Relaxed structures: Zr3Nb2Sn3

One point defect at a time was put into Zr3Nb2Sn3: Nb vacancy; Sn vacancy; Sn interstitial. The perfect cell has 32 atoms. Its lattice was held, and the atoms relaxed.

A neutral Nb vacancy in Zr3Nb2Sn3 (P63/mcm), 32-atom cell, relaxed in r2SCAN:
{"group": "P312", "cell": {"a": 8.376, "c": 11.237}, "sites": [["Nb", "1d", "1/3", "2/3", 0.5], ["Nb", "1e", "2/3", "1/3", 0], ["Nb", "1f", "2/3", "1/3", 0.5], ["Nb", "2h", "1/3", "2/3", 0.2526], ["Nb", "2i", "2/3", "1/3", 0.2487], ["Sn", "6l", 0.0115, 0.4063, 0.8792], ["Sn", "6l", 0.3961, 0.0009, 0.376], ["Zr", "6l", 0.0002, 0.2487, 0.6271], ["Zr", "6l", 0.2459, 0.0078, 0.1293]]}

A neutral Nb vacancy in Zr3Nb2Sn3 (P63/mcm), 32-atom cell, relaxed in PBEsol:
{"group": "P312", "cell": {"a": 8.303, "c": 11.132}, "sites": [["Nb", "1d", "1/3", "2/3", 0.5], ["Nb", "1e", "2/3", "1/3", 0], ["Nb", "1f", "2/3", "1/3", 0.5], ["Nb", "2h", "1/3", "2/3", 0.2531], ["Nb", "2i", "2/3", "1/3", 0.2481], ["Sn", "6l", 0.0128, 0.408, 0.8799], ["Sn", "6l", 0.3969, 0.0011, 0.3759], ["Zr", "6l", 0.0004, 0.2478, 0.6275], ["Zr", "6l", 0.2444, 0.0086, 0.1296]]}

A neutral Sn vacancy in Zr3Nb2Sn3 (P63/mcm), 32-atom cell, relaxed in r2SCAN:
{"group": "Amm2", "cell": {"a": 11.237, "b": 14.508, "c": 8.376}, "sites": [["Nb", "8f", 0.1243, 0.1675, 0.4998], ["Nb", "8f", 0.3771, 0.1683, 0.4984], ["Sn", "2a", 0, 0, 0.3946], ["Sn", "4c", 0.2476, 0, 0.6022], ["Sn", "4d", 0, 0.198, 0.8016], ["Sn", "4e", 0.5, 0.1884, 0.8108], ["Sn", "8f", 0.2497, 0.1985, 0.199], ["Zr", "2a", 0, 0, 0.7507], ["Zr", "2b", 0.5, 0, 0.6709], ["Zr", "4c", 0.2568, 0, 0.2553], ["Zr", "4d", 0, 0.1233, 0.1229], ["Zr", "4e", 0.5, 0.1187, 0.1485], ["Zr", "8f", 0.2487, 0.1222, 0.8789]]}

A neutral Sn vacancy in Zr3Nb2Sn3 (P63/mcm), 32-atom cell, relaxed in PBEsol:
{"group": "Amm2", "cell": {"a": 11.132, "b": 14.381, "c": 8.303}, "sites": [["Nb", "8f", 0.1245, 0.1676, 0.5003], ["Nb", "8f", 0.3776, 0.1678, 0.5017], ["Sn", "2a", 0, 0, 0.6041], ["Sn", "4c", 0.2474, 0, 0.3992], ["Sn", "4d", 0, 0.1982, 0.1986], ["Sn", "4e", 0.5, 0.1889, 0.1892], ["Sn", "8f", 0.25, 0.199, 0.8008], ["Zr", "2a", 0, 0, 0.2472], ["Zr", "2b", 0.5, 0, 0.326], ["Zr", "4c", 0.2562, 0, 0.7473], ["Zr", "4d", 0, 0.1228, 0.8773], ["Zr", "4e", 0.5, 0.1183, 0.8515], ["Zr", "8f", 0.249, 0.1212, 0.1205]]}

A neutral Sn interstitial in Zr3Nb2Sn3 (P63/mcm), 32-atom cell, relaxed in r2SCAN:
{"group": "P-31m", "cell": {"a": 8.376, "c": 11.237}, "sites": [["Nb", "2c", "1/3", "2/3", 0], ["Nb", "2d", "1/3", "2/3", 0.5], ["Nb", "4h", "1/3", "2/3", 0.2506], ["Sn", "1a", 0, 0, 0], ["Sn", "6k", 0, 0.3884, 0.876], ["Sn", "6k", 0, 0.399, 0.3798], ["Zr", "6k", 0, 0.2434, 0.6253], ["Zr", "6k", 0, 0.268, 0.1389]]}

A neutral Sn interstitial in Zr3Nb2Sn3 (P63/mcm), 32-atom cell, relaxed in PBEsol:
{"group": "P-31m", "cell": {"a": 8.303, "c": 11.132}, "sites": [["Nb", "2c", "1/3", "2/3", 0], ["Nb", "2d", "1/3", "2/3", 0.5], ["Nb", "4h", "1/3", "2/3", 0.2504], ["Sn", "1a", 0, 0, 0], ["Sn", "6k", 0, 0.3877, 0.8763], ["Sn", "6k", 0, 0.3997, 0.3799], ["Zr", "6k", 0, 0.2419, 0.6251], ["Zr", "6k", 0, 0.2686, 0.1393]]}
